Relaxed surfaces of Li3Nb6O11 (P-3m1)

Miller indices refer to the conventional cell with roughly a = 6.1 Å, c = 7.6 Å. A slab's termination, or an adsorbate's site, needn't be the most stable one. Unless it was free, the lattice is the bulk crystal's, which may come from another functional.

A (0001) slab (12 Li, 24 Nb and 44 O atoms, net moment 3.3 μB), relaxed in r2SCAN:
80
Lattice="6.0647 0 0 0 10.5044 0 0 0 29.4005" pbc="T T F"
Li 0 10.475 7.646
Li 3.032 8.777 8.43
Li 0 3.461 8.584
O 0 1.596 8.681
O 3.032 6.874 8.712
O 1.396 9.672 8.703
O 4.669 9.672 8.703
O 3.032 1.651 8.79
O 1.654 4.428 8.813
O 4.41 4.428 8.813
O 0 7.058 8.911
Nb 3.032 3.371 9.612
Nb 1.57 6.156 9.824
Nb 4.495 6.156 9.824
Nb 1.386 0.772 9.939
Nb 4.679 0.772 9.939
Nb 0 8.916 9.966
O 0 5.182 10.937
O 1.528 2.642 10.963
O 4.537 2.642 10.963
O 1.518 7.874 11.06
O 4.547 7.874 11.06
O 3.032 10.493 11.077
Nb 1.621 4.458 12.179
Nb 4.443 4.458 12.179
Nb 3.032 6.839 12.186
Nb 0 1.691 12.25
Nb 1.445 9.68 12.299
Nb 4.62 9.68 12.299
O 0 3.554 13.258
O 3.032 3.557 13.256
O 1.589 6.042 13.348
O 4.476 6.042 13.348
O 3.032 8.734 13.281
O 1.391 0.832 13.398
O 4.674 0.832 13.398
O 0 8.894 13.421
Li 3.032 1.752 14.127
Li 0 6.993 14.108
Li 0 0.028 14.742
Li 3.032 5.224 14.658
Li 0 3.5 15.273
Li 3.032 8.764 15.293
O 1.641 4.421 16.003
O 4.423 4.421 16.003
O 3.032 6.863 15.98
O 0 1.695 16.144
O 3.032 1.698 16.143
O 0 7.023 16.12
O 1.443 9.715 16.052
O 4.621 9.715 16.052
Nb 1.588 6.076 17.102
Nb 4.477 6.076 17.102
Nb 1.411 0.795 17.221
Nb 4.654 0.795 17.221
Nb 3.032 3.561 17.15
Nb 0 8.917 17.215
O 0 5.264 18.324
O 1.514 7.883 18.34
O 4.55 7.883 18.34
O 1.504 2.611 18.437
O 4.561 2.611 18.437
O 3.032 0.07 18.464
Nb 3.032 6.841 19.434
Nb 1.646 4.481 19.462
Nb 4.418 4.481 19.462
Nb 1.463 9.601 19.576
Nb 4.602 9.601 19.576
Nb 0 1.881 19.788
O 3.032 8.699 20.489
O 1.378 0.824 20.588
O 4.687 0.824 20.588
O 0 3.601 20.61
O 3.032 3.656 20.719
O 1.637 6.085 20.697
O 4.428 6.085 20.697
O 0 8.883 20.688
Li 3.032 1.791 20.817
Li 0 6.979 20.97
Li 3.032 5.281 21.754

A (10-10) slab (6 Li, 12 Nb and 22 O atoms, net moment 2 μB), relaxed in r2SCAN:
40
Lattice="6.0647 0 0 0 7.3102 0 0 0 25.2844" pbc="T T F"
O 2.03 3.557 7.416
O 0.108 1.416 8.36
Nb 2.823 5.004 8.362
Li 6.031 6.818 8.489
O 3.187 1.311 8.613
O 4.484 5.87 8.975
Nb 1.679 2.528 9.085
O 1.519 6.111 9.194
Nb 4.714 2.019 9.453
O 6.023 3.522 10.007
Li 2.853 7.296 10.218
Nb 4.334 4.674 10.644
Nb 1.554 4.79 10.792
O 1.606 1.316 10.856
O 4.41 1.175 11.083
O 3.017 5.904 11.576
O 5.916 5.784 11.653
Nb 2.831 2.477 11.784
Li 0.042 0.487 11.954
O 4.471 3.614 12.617
O 1.439 3.696 12.668
Li 3.074 6.823 13.331
Nb 5.863 4.833 13.5
O 2.884 1.526 13.632
O 6.049 1.407 13.709
O 1.378 6.136 14.202
O 4.639 5.994 14.429
Nb 4.587 2.52 14.492
Nb 1.301 2.636 14.64
Li 5.885 0.014 15.067
O 2.99 3.788 15.278
Nb 1.682 5.291 15.832
O 4.551 1.199 16.091
Nb 4.711 4.783 16.2
O 1.452 1.44 16.309
O 0.155 5.999 16.672
Li 2.999 0.492 16.796
Nb 5.855 2.307 16.923
O 3.14 5.895 16.924
O 5.062 3.754 17.868

A (01-11) slab (9 Li, 18 Nb and 33 O atoms, net moment 5.7 μB), relaxed in r2SCAN with the first 20 atoms held:
60
Lattice="6.0647 0 0 -3.0324 9.0014 0 0 0 26.6254" pbc="T T F"
Nb 1.596 1.543 11.748
Nb 4.468 1.543 11.748
O 3.032 2.927 11.743
O 3.032 6.252 11.655
O 0 0.096 11.767
O 0 6.267 11.79
Nb -1.436 7.651 11.785
Nb 1.436 7.651 11.785
O 0 2.942 11.878
Li 3.032 4.619 12.829
Nb 3.032 0.101 13.805
O -1.414 7.695 13.779
O 1.414 7.695 13.779
O 1.516 1.628 13.899
O 4.549 1.628 13.899
Li 0 6.129 13.899
Nb 0 3.156 13.993
O -1.414 4.563 14.02
O 1.414 4.563 14.02
Li 3.032 7.639 14.97
O 3.032 8.246 6.549
O 3.032 3.847 6.609
O 0 6.089 6.946
Nb -1.559 4.693 7.521
Nb 1.559 4.693 7.521
Nb -1.581 7.448 7.51
Nb 1.581 7.448 7.51
O 0 3.436 7.595
O 0 8.711 7.688
Li 0 2.068 8.882
Nb 3.032 6.057 9.44
O 1.612 4.587 9.469
O 4.453 4.587 9.469
O -1.521 7.59 9.561
O 1.521 7.59 9.561
O 1.616 1.557 9.738
O 4.449 1.557 9.738
Nb 3.032 0.132 9.818
Li 3.032 3.131 9.85
Li 0 4.58 10.765
O 0 0.33 16.049
O 3.032 0.337 15.972
O 3.032 3.137 16.011
Nb -1.405 4.574 16.045
Nb 1.405 4.574 16.045
O 0 5.993 15.971
Nb 1.441 1.711 16.097
Nb 4.624 1.711 16.097
O 3.032 6.07 16.166
Li 0 7.413 17.296
Nb 0 3.335 18.035
Li 0 0.071 18.108
O 1.367 1.716 18.067
O 4.697 1.716 18.067
O -1.547 4.683 18.138
O 1.547 4.683 18.138
Nb 3.032 6.308 18.079
O -1.694 7.517 18.325
O 1.694 7.517 18.325
Li 3.032 1.046 18.608

A (02-21) slab (15 Li, 30 Nb and 55 O atoms, net moment 4.7 μB), relaxed in r2SCAN with the first 37 atoms held:
100
Lattice="6.0647 0 0 -3.0324 15.5353 0 0 0 27.1373" pbc="T T F"
Nb 0 14.427 11.293
O 3.032 7.944 11.537
O 1.619 0.237 11.704
O 4.446 0.237 11.704
O 0 7.922 11.671
Li 3.032 1.776 12.019
O 1.619 3.315 12.333
O 4.446 3.315 12.333
O 3.032 11.165 12.366
O 0 11.142 12.5
Nb 3.032 4.66 12.744
Nb -1.436 12.475 12.875
Nb 1.436 12.475 12.875
Li 3.032 9.273 13.046
O 1.516 6.103 13.254
O 4.549 6.103 13.254
O 3.032 13.871 13.254
Li 0 2.934 13.463
Nb -1.436 15.267 13.634
Nb 1.436 15.267 13.634
Nb 0 7.547 13.764
O 3.032 1.064 14.009
O 0 1.042 14.142
O -1.414 8.892 14.176
O 1.414 8.892 14.176
Li 0 10.431 14.49
O 3.032 4.285 14.838
O -1.414 11.97 14.804
O 1.414 11.97 14.804
O 0 4.263 14.972
Nb 0 13.316 15.216
Nb 1.436 5.595 15.346
Nb 4.629 5.595 15.346
Li 3.032 2.393 15.517
O 3.032 6.991 15.726
O -1.516 14.759 15.726
O 1.516 14.759 15.726
O 0.015 2.235 6.647
O 3.035 10.092 6.897
O 0.004 9.566 7.64
O 0 12.276 7.825
Nb -1.564 10.768 7.949
Nb 0.002 3.361 7.964
Nb 1.573 10.778 7.952
O 3.032 14.607 8.24
O 1.562 4.428 8.252
O 4.501 4.424 8.251
Li 0.002 7.912 8.545
Nb -1.613 13.397 8.715
Nb 1.608 13.406 8.722
Li 2.964 1.034 8.909
Nb 3.034 5.808 8.861
O -0.011 14.743 9.099
O 1.632 7.206 9.206
O 4.435 7.206 9.205
O 0.005 2.496 9.709
Li 3.032 8.64 9.751
O -1.606 10.127 9.799
O 1.606 10.132 9.799
O 3.033 2.47 9.988
Nb 3.035 11.527 10.171
Nb 1.664 3.891 10.419
Nb 4.401 3.889 10.417
O 0 5.221 10.733
O -1.508 12.999 10.694
O 1.514 12.998 10.693
Li 0.002 0.987 10.96
Li 0.001 9.791 11.044
Nb 1.608 6.608 11.13
Nb 4.457 6.607 11.131
Li 3.034 11.556 15.88
Nb -1.414 8.372 16.137
Nb 1.418 8.367 16.134
Nb 0.077 0.599 16.352
O 0.004 9.739 16.459
O 4.73 2.046 16.727
O 3.032 9.737 16.681
O 1.507 1.982 16.762
Li -0.018 3.613 16.774
O 1.37 5.045 17.256
O 4.703 5.062 17.251
O -0.194 12.884 17.426
O 2.827 12.772 17.545
Nb 1.478 14.111 17.525
Nb 0.006 6.595 17.659
Li 3.057 4.382 17.96
Nb -1.73 14.113 18.067
O 4.514 7.841 18.152
O 1.554 7.851 18.164
Li 0.001 10.757 18.256
Nb 4.677 1.31 18.526
Nb 1.587 1.394 18.59
Nb 3.026 9.39 18.59
O 0.103 15.432 18.621
O 3.153 2.604 18.805
O -1.689 10.461 19.168
O 1.729 10.505 19.196
Li 3.144 11.9 19.532
O 0.084 1.79 19.708
O -2.227 13.857 19.741

A (0001) slab (6 Li, 12 Nb and 22 O atoms, net moment 5 μB), relaxed in r2SCAN with the first 17 atoms held:
40
Lattice="6.0647 0 0 -3.0324 5.2522 0 0 0 28.7988" pbc="T T F"
Nb 0 1.658 12.231
Nb -1.596 4.423 12.231
Nb 1.596 4.423 12.231
O 0 3.501 13.292
O 1.414 0.816 13.358
O 4.651 0.816 13.358
O 3.032 3.62 13.358
Li 3.032 1.751 14.099
Li 0 0 14.7
Li 0 3.501 15.302
O 0 1.632 16.042
O -1.619 4.436 16.042
O 1.619 4.436 16.042
O 3.032 1.751 16.109
Nb 1.436 0.829 17.17
Nb 4.629 0.829 17.17
Nb 3.032 3.594 17.17
Li 0 0 7.607
Li 0 3.501 8.495
O 0 1.613 8.647
O -1.636 4.446 8.647
O 1.636 4.446 8.647
O 3.032 1.751 8.846
Nb 1.428 0.824 9.865
Nb 4.637 0.824 9.865
Nb 3.032 3.603 9.865
O -1.494 2.639 11.013
O 1.494 2.639 11.013
O 0 5.227 11.013
O -1.509 2.63 18.356
O 1.509 2.63 18.356
O 0 5.244 18.356
Nb 0 1.673 19.582
Nb -1.584 4.416 19.582
Nb 1.584 4.416 19.582
O 0 3.501 20.55
O 1.456 0.841 20.616
O 4.609 0.841 20.616
O 3.032 3.571 20.616
Li 3.032 1.751 21.126

A (02-21) slab (15 Li, 30 Nb and 55 O atoms, net moment 8.1 μB), relaxed in r2SCAN with the first 34 atoms held:
100
Lattice="6.0647 0 0 -3.0324 15.5353 0 0 0 26.823" pbc="T T F"
Nb 0 14.427 11.293
O 3.032 7.944 11.537
O 1.619 0.237 11.704
O 4.446 0.237 11.704
O 0 7.922 11.671
Li 3.032 1.776 12.019
O 1.619 3.315 12.333
O 4.446 3.315 12.333
O 3.032 11.165 12.366
O 0 11.142 12.5
Nb 3.032 4.66 12.744
Nb -1.436 12.475 12.875
Nb 1.436 12.475 12.875
Li 3.032 9.273 13.046
O 1.516 6.103 13.254
O 4.549 6.103 13.254
O 3.032 13.871 13.254
Li 0 2.934 13.463
Nb -1.436 15.267 13.634
Nb 1.436 15.267 13.634
Nb 0 7.547 13.764
O 3.032 1.064 14.009
O 0 1.042 14.142
O -1.414 8.892 14.176
O 1.414 8.892 14.176
Li 0 10.431 14.49
O 3.032 4.285 14.838
O -1.414 11.97 14.804
O 1.414 11.97 14.804
O 0 4.263 14.972
Nb 0 13.316 15.216
Nb 1.436 5.595 15.346
Nb 4.629 5.595 15.346
Li 3.032 2.393 15.517
O 3.032 10.122 6.88
O 1.387 1.786 7.317
O 4.677 1.785 7.318
O 0 9.484 7.698
O 0 12.211 7.807
Nb 0 2.733 7.867
O 3.032 14.38 7.908
Nb -1.56 10.718 7.975
Nb 1.559 10.718 7.976
Li 3.032 1.605 8.176
O 1.481 4.381 8.368
O 4.584 4.381 8.368
Li 0 7.749 8.5
Nb -1.586 13.397 8.659
Nb 1.586 13.397 8.659
Nb 3.032 5.599 8.825
O -0.001 14.62 9.133
O 1.668 7.155 9.249
O 4.396 7.155 9.249
Li 3.032 8.599 9.749
O 0 2.482 9.833
O -1.605 10.136 9.828
O 1.605 10.136 9.828
O 3.032 2.479 10.06
Nb 3.032 11.559 10.171
Nb 1.614 3.851 10.359
Nb 4.451 3.851 10.359
O -1.511 12.994 10.677
O 1.511 12.994 10.677
O 0 5.228 10.819
Li 0 0.991 11.025
Li 0 9.8 11.044
Nb 1.583 6.623 11.135
Nb 4.482 6.623 11.135
Li 3.033 11.188 15.447
O 3.032 6.966 15.688
O -1.524 14.74 15.84
O 1.525 14.738 15.842
Nb -1.38 8.317 16.113
Nb 1.38 8.317 16.113
Nb 0.001 0.667 16.335
O 0 9.713 16.512
O 1.426 2.084 16.674
O 4.641 2.085 16.675
O 3.032 9.722 16.656
Li 0.001 3.614 16.759
O 1.362 5.039 17.254
O 4.703 5.039 17.254
O 0.005 13.163 17.399
Nb 0 6.545 17.686
Nb -1.587 14.382 17.855
Nb 1.591 14.384 17.858
Li 3.032 4.447 17.975
O 1.552 7.805 18.171
O 4.513 7.805 18.171
Li 0.001 10.382 18.382
Nb 1.465 1.503 18.533
Nb 4.597 1.507 18.533
Nb 3.033 9.294 18.534
O 3.035 13.303 18.604
O 3.034 -0.001 18.735
O 3.032 2.728 18.817
O -1.721 10.386 19.214
O 1.722 10.386 19.215
O 0 2.18 19.591
Li 3.033 11.667 19.595
